Relaxed structures from a DFT study of the reaction SiH2Br2(g) → SiH2Br* + Br* (dissociative adsorption) at the two atoms of one dimer (bare Si and bare Si) on otherwise Cl-covered Si(001)-2×1

They can include metastable forms, forms that only their symmetry keeps from distorting, and reference structures, such as a clean host or a free molecule. Many lattices were held, and may come from another functional. Learned potentials proposed many of the starting structures, and made any amorphous part.

A slab (2 Br, 14 Cl, 34 H and 113 Si atoms), relaxed in r2SCAN+rVV10 with the first 64 atoms held:
163
Lattice="15.3748 0 0 0 15.3748 0 0 0 27.5" pbc="T T F"
H 1.922 0.789 6
H 5.766 0.789 6
H 9.609 0.789 6
H 13.453 0.789 6
H 1.922 3.055 6
H 5.766 3.055 6
H 9.609 3.055 6
H 13.453 3.055 6
H 1.922 4.633 6
H 5.766 4.633 6
H 9.609 4.633 6
H 13.453 4.633 6
H 1.922 6.899 6
H 5.766 6.899 6
H 9.609 6.899 6
H 13.453 6.899 6
H 1.922 8.476 6
H 5.766 8.476 6
H 9.609 8.476 6
H 13.453 8.476 6
H 1.922 10.742 6
H 5.766 10.742 6
H 9.609 10.742 6
H 13.453 10.742 6
H 1.922 12.32 6
H 5.766 12.32 6
H 9.609 12.32 6
H 13.453 12.32 6
H 1.922 14.586 6
H 5.766 14.586 6
H 9.609 14.586 6
H 13.453 14.586 6
Si 1.922 1.922 6.968
Si 5.766 1.922 6.968
Si 9.609 1.922 6.968
Si 13.453 1.922 6.968
Si 1.922 5.766 6.968
Si 5.766 5.766 6.968
Si 9.609 5.766 6.968
Si 13.453 5.766 6.968
Si 1.922 9.609 6.968
Si 5.766 9.609 6.968
Si 9.609 9.609 6.968
Si 13.453 9.609 6.968
Si 1.922 13.453 6.968
Si 5.766 13.453 6.968
Si 9.609 13.453 6.968
Si 13.453 13.453 6.968
Si 0 1.922 8.327
Si 3.844 1.922 8.327
Si 7.687 1.922 8.327
Si 11.531 1.922 8.327
Si 0 5.766 8.327
Si 3.844 5.766 8.327
Si 7.687 5.766 8.327
Si 11.531 5.766 8.327
Si 0 9.609 8.327
Si 3.844 9.609 8.327
Si 7.687 9.609 8.327
Si 11.531 9.609 8.327
Si 0 13.453 8.327
Si 3.844 13.453 8.327
Si 7.687 13.453 8.327
Si 11.531 13.453 8.327
Si 3.877 0 9.685
Si 7.661 0 9.685
Si 11.562 0 9.684
Si 15.345 0 9.682
Si 3.873 3.844 9.684
Si 7.655 3.842 9.679
Si 11.563 3.842 9.681
Si 15.338 3.845 9.686
Si 3.874 7.687 9.682
Si 7.663 7.688 9.682
Si 11.565 7.687 9.683
Si 15.341 7.687 9.682
Si 3.874 11.531 9.684
Si 7.656 11.533 9.679
Si 11.563 11.533 9.682
Si 15.338 11.53 9.686
Si 1.923 -0.001 10.961
Si 9.612 0 10.968
Si 1.919 3.843 10.96
Si 9.608 3.837 10.951
Si 1.921 7.687 10.958
Si 9.613 7.688 10.961
Si 1.92 11.531 10.96
Si 9.608 11.538 10.952
Si 5.771 0 11.119
Si 13.455 0 11.115
Si 5.768 3.843 11.115
Si 13.447 3.852 11.126
Si 5.77 7.687 11.11
Si 13.455 7.687 11.12
Si 5.768 11.531 11.116
Si 13.447 11.522 11.126
Si 1.922 1.922 12.282
Si 9.615 1.925 12.285
Si 1.918 5.766 12.279
Si 9.642 5.756 12.268
Si 1.919 9.608 12.279
Si 9.643 9.619 12.27
Si 1.923 13.452 12.282
Si 9.614 13.45 12.285
Si 5.772 1.923 12.515
Si 13.455 1.922 12.511
Si 5.77 5.77 12.509
Si 13.427 5.774 12.528
Si 5.771 9.604 12.51
Si 13.427 9.6 12.528
Si 5.772 13.451 12.516
Si 13.455 13.453 12.51
Si 7.8 5.75 13.739
Si 7.801 9.624 13.74
Si 0.094 1.922 13.764
Si 3.754 1.921 13.758
Si 7.787 1.924 13.769
Si 11.446 1.93 13.767
Si 0.084 5.767 13.756
Si 3.751 5.764 13.756
Si 11.415 5.858 13.794
Si 11.417 9.519 13.797
Si 0.085 9.608 13.755
Si 3.752 9.609 13.758
Si 11.446 13.447 13.765
Si 0.094 13.453 13.763
Si 3.754 13.452 13.76
Si 7.787 13.45 13.77
Si 8.66 7.687 14.755
Si 10.854 3.882 14.949
Si 10.856 11.497 14.948
Si 0.718 0 14.975
Si 3.136 0 14.97
Si 8.41 0 14.978
Si 10.829 0.001 14.971
Si 0.713 3.848 14.97
Si 3.132 3.842 14.966
Si 8.437 3.847 14.965
Si 0.704 7.688 14.969
Si 3.124 7.686 14.963
Si 0.712 11.527 14.97
Si 3.131 11.53 14.969
Si 8.438 11.527 14.966
Si 10.993 7.687 15.265
Cl 0.026 0 16.914
Cl 3.851 0 16.901
Cl 7.713 0 16.917
Cl 11.537 0 16.905
Cl 0.023 3.848 16.91
Cl 3.845 3.842 16.9
Cl 7.744 3.879 16.914
Cl 11.531 3.892 16.904
Cl 3.857 7.684 16.9
Cl 15.355 7.69 16.9
Cl 0.019 11.528 16.909
Cl 3.84 11.527 16.904
Cl 7.747 11.49 16.917
Cl 11.536 11.502 16.902
Br 7.533 7.682 17.026
H 10.123 6.458 18.106
H 10.099 8.988 18.06
Si 9.419 7.721 18.356
Br 8.58 7.747 20.384

A slab (2 Br, 14 Cl, 34 H and 113 Si atoms), relaxed in r2SCAN+rVV10 with the first 64 atoms held:
163
Lattice="15.3748 0 0 0 15.3748 0 0 0 27.5" pbc="T T F"
H 1.922 0.789 6
H 5.766 0.789 6
H 9.609 0.789 6
H 13.453 0.789 6
H 1.922 3.055 6
H 5.766 3.055 6
H 9.609 3.055 6
H 13.453 3.055 6
H 1.922 4.633 6
H 5.766 4.633 6
H 9.609 4.633 6
H 13.453 4.633 6
H 1.922 6.899 6
H 5.766 6.899 6
H 9.609 6.899 6
H 13.453 6.899 6
H 1.922 8.476 6
H 5.766 8.476 6
H 9.609 8.476 6
H 13.453 8.476 6
H 1.922 10.742 6
H 5.766 10.742 6
H 9.609 10.742 6
H 13.453 10.742 6
H 1.922 12.32 6
H 5.766 12.32 6
H 9.609 12.32 6
H 13.453 12.32 6
H 1.922 14.586 6
H 5.766 14.586 6
H 9.609 14.586 6
H 13.453 14.586 6
Si 1.922 1.922 6.968
Si 5.766 1.922 6.968
Si 9.609 1.922 6.968
Si 13.453 1.922 6.968
Si 1.922 5.766 6.968
Si 5.766 5.766 6.968
Si 9.609 5.766 6.968
Si 13.453 5.766 6.968
Si 1.922 9.609 6.968
Si 5.766 9.609 6.968
Si 9.609 9.609 6.968
Si 13.453 9.609 6.968
Si 1.922 13.453 6.968
Si 5.766 13.453 6.968
Si 9.609 13.453 6.968
Si 13.453 13.453 6.968
Si 0 1.922 8.327
Si 3.844 1.922 8.327
Si 7.687 1.922 8.327
Si 11.531 1.922 8.327
Si 0 5.766 8.327
Si 3.844 5.766 8.327
Si 7.687 5.766 8.327
Si 11.531 5.766 8.327
Si 0 9.609 8.327
Si 3.844 9.609 8.327
Si 7.687 9.609 8.327
Si 11.531 9.609 8.327
Si 0 13.453 8.327
Si 3.844 13.453 8.327
Si 7.687 13.453 8.327
Si 11.531 13.453 8.327
Si 3.871 0 9.682
Si 7.655 0 9.683
Si 11.561 0 9.682
Si 15.343 0 9.684
Si 3.873 3.844 9.683
Si 7.656 3.842 9.68
Si 11.562 3.843 9.682
Si 15.342 3.844 9.685
Si 3.873 7.687 9.683
Si 7.658 7.687 9.682
Si 11.562 7.687 9.682
Si 15.343 7.687 9.685
Si 3.873 11.53 9.683
Si 7.656 11.533 9.68
Si 11.562 11.531 9.682
Si 15.342 11.53 9.685
Si 1.92 0 10.963
Si 9.608 0 10.959
Si 1.921 3.844 10.962
Si 9.608 3.841 10.956
Si 1.922 7.687 10.964
Si 9.61 7.687 10.96
Si 1.92 11.531 10.962
Si 9.608 11.534 10.955
Si 5.76 0 11.114
Si 13.45 0 11.117
Si 5.767 3.842 11.114
Si 13.449 3.848 11.122
Si 5.765 7.687 11.113
Si 13.451 7.688 11.119
Si 5.767 11.532 11.114
Si 13.449 11.528 11.121
Si 1.92 1.922 12.283
Si 9.607 1.921 12.279
Si 1.922 5.765 12.285
Si 9.614 5.76 12.274
Si 1.922 9.61 12.285
Si 9.613 9.615 12.272
Si 1.919 13.452 12.284
Si 9.607 13.454 12.279
Si 5.759 1.921 12.511
Si 13.447 1.923 12.513
Si 5.773 5.765 12.508
Si 13.443 5.771 12.523
Si 5.772 9.609 12.508
Si 13.442 9.605 12.523
Si 5.758 13.454 12.511
Si 13.447 13.452 12.514
Si 0.089 1.923 13.76
Si 3.746 1.922 13.767
Si 7.775 1.919 13.754
Si 11.433 1.924 13.763
Si 0.09 5.768 13.767
Si 3.761 5.756 13.757
Si 7.791 5.767 13.754
Si 11.421 5.785 13.771
Si 0.09 9.607 13.767
Si 3.76 9.618 13.757
Si 7.79 9.606 13.752
Si 11.42 9.593 13.77
Si 0.088 13.452 13.761
Si 3.745 13.452 13.768
Si 7.775 13.455 13.753
Si 11.432 13.454 13.765
Si 0.703 0 14.971
Si 3.122 0 14.978
Si 8.391 -0.001 14.969
Si 10.809 0.002 14.974
Si 0.707 3.845 14.975
Si 3.127 3.844 14.98
Si 8.39 3.84 14.963
Si 10.805 3.849 14.966
Si 0.754 7.688 14.963
Si 3.16 7.687 14.953
Si 8.402 7.687 14.979
Si 10.822 7.69 15.038
Si 0.705 11.53 14.975
Si 3.126 11.53 14.981
Si 8.387 11.533 14.962
Si 10.802 11.529 14.967
Cl 3.815 0 16.915
Cl 11.508 0.01 16.909
Cl 15.361 0.001 16.9
Cl 3.824 3.848 16.915
Cl 7.69 3.822 16.898
Cl 11.451 3.843 16.924
Cl 15.36 3.849 16.903
Cl 3.804 7.686 16.904
Cl 3.822 11.527 16.916
Cl 7.678 11.544 16.893
Cl 11.446 11.543 16.926
Cl 15.354 11.527 16.901
Cl 7.679 15.368 16.899
Cl 0.219 7.689 16.952
Br 7.461 7.685 16.992
H 12.83 6.485 17.132
Si 11.999 7.706 17.084
H 12.852 8.913 17.091
Br 10.729 7.751 18.892

A slab (2 Br, 14 Cl, 34 H and 113 Si atoms), relaxed in r2SCAN+rVV10 with the first 64 atoms held:
163
Lattice="15.3748 0 0 0 15.3748 0 0 0 27.5" pbc="T T F"
H 1.922 0.789 6
H 5.766 0.789 6
H 9.609 0.789 6
H 13.453 0.789 6
H 1.922 3.055 6
H 5.766 3.055 6
H 9.609 3.055 6
H 13.453 3.055 6
H 1.922 4.633 6
H 5.766 4.633 6
H 9.609 4.633 6
H 13.453 4.633 6
H 1.922 6.899 6
H 5.766 6.899 6
H 9.609 6.899 6
H 13.453 6.899 6
H 1.922 8.476 6
H 5.766 8.476 6
H 9.609 8.476 6
H 13.453 8.476 6
H 1.922 10.742 6
H 5.766 10.742 6
H 9.609 10.742 6
H 13.453 10.742 6
H 1.922 12.32 6
H 5.766 12.32 6
H 9.609 12.32 6
H 13.453 12.32 6
H 1.922 14.586 6
H 5.766 14.586 6
H 9.609 14.586 6
H 13.453 14.586 6
Si 1.922 1.922 6.968
Si 5.766 1.922 6.968
Si 9.609 1.922 6.968
Si 13.453 1.922 6.968
Si 1.922 5.766 6.968
Si 5.766 5.766 6.968
Si 9.609 5.766 6.968
Si 13.453 5.766 6.968
Si 1.922 9.609 6.968
Si 5.766 9.609 6.968
Si 9.609 9.609 6.968
Si 13.453 9.609 6.968
Si 1.922 13.453 6.968
Si 5.766 13.453 6.968
Si 9.609 13.453 6.968
Si 13.453 13.453 6.968
Si 0 1.922 8.327
Si 3.844 1.922 8.327
Si 7.687 1.922 8.327
Si 11.531 1.922 8.327
Si 0 5.766 8.327
Si 3.844 5.766 8.327
Si 7.687 5.766 8.327
Si 11.531 5.766 8.327
Si 0 9.609 8.327
Si 3.844 9.609 8.327
Si 7.687 9.609 8.327
Si 11.531 9.609 8.327
Si 0 13.453 8.327
Si 3.844 13.453 8.327
Si 7.687 13.453 8.327
Si 11.531 13.453 8.327
Si 3.875 0 9.684
Si 7.659 0 9.685
Si 11.56 0 9.684
Si 15.343 0 9.682
Si 3.873 3.844 9.683
Si 7.654 3.842 9.679
Si 11.561 3.842 9.681
Si 15.337 3.845 9.686
Si 3.873 7.687 9.682
Si 7.662 7.687 9.682
Si 11.564 7.687 9.683
Si 15.341 7.687 9.683
Si 3.872 11.531 9.683
Si 7.654 11.533 9.679
Si 11.562 11.533 9.68
Si 15.337 11.53 9.686
Si 1.922 -0.001 10.96
Si 9.61 0 10.968
Si 1.919 3.843 10.959
Si 9.607 3.837 10.952
Si 1.92 7.687 10.959
Si 9.612 7.687 10.962
Si 1.919 11.531 10.96
Si 9.606 11.538 10.951
Si 5.767 0 11.119
Si 13.452 0 11.115
Si 5.766 3.843 11.116
Si 13.445 3.852 11.126
Si 5.769 7.687 11.111
Si 13.454 7.687 11.12
Si 5.766 11.532 11.116
Si 13.445 11.523 11.126
Si 1.921 1.921 12.28
Si 9.612 1.925 12.285
Si 1.917 5.765 12.279
Si 9.64 5.755 12.27
Si 1.917 9.609 12.28
Si 9.64 9.62 12.268
Si 1.921 13.452 12.282
Si 9.613 13.45 12.285
Si 5.767 1.924 12.517
Si 13.45 1.922 12.51
Si 5.768 5.77 12.51
Si 13.424 5.774 12.528
Si 5.767 9.605 12.51
Si 13.424 9.601 12.527
Si 5.766 13.451 12.516
Si 13.449 13.453 12.51
Si 7.797 5.75 13.74
Si 7.797 9.626 13.738
Si 0.091 1.922 13.758
Si 3.749 1.92 13.762
Si 7.783 1.926 13.768
Si 11.441 1.927 13.768
Si 0.082 5.765 13.755
Si 3.75 5.764 13.757
Si 11.414 5.856 13.797
Si 11.413 9.52 13.795
Si 0.082 9.608 13.754
Si 3.749 9.61 13.759
Si 11.441 13.447 13.769
Si 0.089 13.452 13.759
Si 3.749 13.453 13.763
Si 7.783 13.451 13.766
Si 8.654 7.688 14.753
Si 10.853 3.879 14.949
Si 10.848 11.495 14.95
Si 0.707 0 14.969
Si 3.125 0 14.974
Si 8.401 0 14.974
Si 10.82 0 14.976
Si 0.708 3.846 14.967
Si 3.127 3.844 14.969
Si 8.436 3.847 14.966
Si 0.702 7.687 14.965
Si 3.12 7.686 14.962
Si 0.706 11.528 14.968
Si 3.125 11.53 14.971
Si 8.432 11.53 14.963
Si 10.986 7.689 15.263
Cl 3.823 0 16.911
Cl 11.512 0 16.916
Cl 15.371 0.002 16.901
Cl 0.006 3.84 16.903
Cl 3.841 3.85 16.902
Cl 7.747 3.88 16.918
Cl 11.531 3.877 16.904
Cl 3.836 7.684 16.903
Cl 15.357 7.687 16.897
Cl 3.834 11.525 16.906
Cl 7.735 11.498 16.911
Cl 11.518 11.488 16.907
Cl 15.373 11.531 16.902
Cl 7.687 15.373 16.907
Br 7.514 7.698 17.027
H 10.072 6.354 18.019
H 10.105 8.882 18.137
Si 9.399 7.614 18.355
Br 8.566 7.532 20.385

A slab (2 Br, 14 Cl, 34 H and 113 Si atoms), relaxed in r2SCAN+rVV10 with the first 64 atoms held:
163
Lattice="15.3748 0 0 0 15.3748 0 0 0 27.5" pbc="T T F"
H 1.922 0.789 6
H 5.766 0.789 6
H 9.609 0.789 6
H 13.453 0.789 6
H 1.922 3.055 6
H 5.766 3.055 6
H 9.609 3.055 6
H 13.453 3.055 6
H 1.922 4.633 6
H 5.766 4.633 6
H 9.609 4.633 6
H 13.453 4.633 6
H 1.922 6.899 6
H 5.766 6.899 6
H 9.609 6.899 6
H 13.453 6.899 6
H 1.922 8.476 6
H 5.766 8.476 6
H 9.609 8.476 6
H 13.453 8.476 6
H 1.922 10.742 6
H 5.766 10.742 6
H 9.609 10.742 6
H 13.453 10.742 6
H 1.922 12.32 6
H 5.766 12.32 6
H 9.609 12.32 6
H 13.453 12.32 6
H 1.922 14.586 6
H 5.766 14.586 6
H 9.609 14.586 6
H 13.453 14.586 6
Si 1.922 1.922 6.968
Si 5.766 1.922 6.968
Si 9.609 1.922 6.968
Si 13.453 1.922 6.968
Si 1.922 5.766 6.968
Si 5.766 5.766 6.968
Si 9.609 5.766 6.968
Si 13.453 5.766 6.968
Si 1.922 9.609 6.968
Si 5.766 9.609 6.968
Si 9.609 9.609 6.968
Si 13.453 9.609 6.968
Si 1.922 13.453 6.968
Si 5.766 13.453 6.968
Si 9.609 13.453 6.968
Si 13.453 13.453 6.968
Si 0 1.922 8.327
Si 3.844 1.922 8.327
Si 7.687 1.922 8.327
Si 11.531 1.922 8.327
Si 0 5.766 8.327
Si 3.844 5.766 8.327
Si 7.687 5.766 8.327
Si 11.531 5.766 8.327
Si 0 9.609 8.327
Si 3.844 9.609 8.327
Si 7.687 9.609 8.327
Si 11.531 9.609 8.327
Si 0 13.453 8.327
Si 3.844 13.453 8.327
Si 7.687 13.453 8.327
Si 11.531 13.453 8.327
Si 3.872 0 9.682
Si 7.651 0.001 9.678
Si 11.558 0 9.682
Si 15.344 0 9.682
Si 3.881 3.845 9.686
Si 7.654 3.843 9.679
Si 11.564 3.841 9.676
Si 15.346 3.844 9.683
Si 3.88 7.688 9.683
Si 7.658 7.689 9.687
Si 11.553 7.688 9.684
Si 15.344 7.688 9.684
Si 3.884 11.529 9.687
Si 7.661 11.53 9.684
Si 11.565 11.533 9.679
Si 15.345 11.529 9.685
Si 9.612 3.838 10.943
Si 1.92 0 10.962
Si 9.601 0.004 10.954
Si 1.925 3.843 10.959
Si 1.925 7.687 10.957
Si 9.608 7.693 10.974
Si 1.926 11.531 10.958
Si 9.617 11.532 10.957
Si 5.762 0 11.114
Si 13.451 0.001 11.112
Si 13.451 3.844 11.113
Si 5.772 3.853 11.126
Si 5.766 7.688 11.124
Si 13.446 7.689 11.112
Si 5.776 11.519 11.129
Si 13.45 11.529 11.119
Si 1.921 1.923 12.283
Si 9.598 1.924 12.272
Si 1.928 5.765 12.278
Si 9.574 5.752 12.268
Si 1.931 9.609 12.277
Si 9.589 9.62 12.299
Si 1.92 13.451 12.282
Si 9.596 13.457 12.267
Si 5.764 1.922 12.509
Si 13.451 1.922 12.51
Si 5.792 5.774 12.532
Si 13.447 5.771 12.508
Si 5.8 9.598 12.538
Si 13.444 9.603 12.52
Si 5.766 13.452 12.509
Si 13.452 13.453 12.509
Si 11.429 1.92 13.746
Si 11.42 5.738 13.742
Si 0.092 5.763 13.749
Si 11.427 13.462 13.737
Si 0.09 1.921 13.762
Si 3.75 1.924 13.762
Si 7.774 1.927 13.761
Si 3.759 5.764 13.759
Si 7.805 5.85 13.798
Si 7.811 9.519 13.819
Si 0.096 9.611 13.75
Si 3.762 9.606 13.758
Si 11.433 9.623 13.796
Si 7.776 13.446 13.761
Si 0.09 13.453 13.764
Si 3.752 13.45 13.759
Si 10.505 7.666 14.725
Si 8.362 3.872 14.95
Si 0.718 7.686 14.949
Si 0.716 0 14.975
Si 8.396 0 14.968
Si 10.813 0.003 14.96
Si 0.707 3.846 14.968
Si 3.126 3.846 14.974
Si 10.776 3.83 14.951
Si 3.135 7.686 14.968
Si 0.715 11.527 14.968
Si 3.134 11.527 14.969
Si 8.367 11.505 14.961
Si 10.785 11.564 14.961
Si 3.135 15.373 14.969
Si 8.214 7.674 15.286
H 11.366 7.478 16.407
Cl 0.028 0.002 16.915
Cl 7.71 0.006 16.909
Cl 11.533 0.026 16.889
Cl 3.813 3.842 16.914
Cl 7.689 3.876 16.9
Cl 11.486 3.862 16.887
Cl 15.356 3.86 16.897
Cl 3.836 7.686 16.905
Cl 15.359 7.676 16.884
Cl 0.008 11.509 16.905
Cl 3.826 11.532 16.907
Cl 7.684 11.54 16.91
Cl 11.514 11.692 16.891
Cl 3.842 15.368 16.902
H 12.709 9.157 17.54
Si 11.738 8.086 17.793
Br 9.857 8.821 18.601
Br 12.606 6.51 19.022
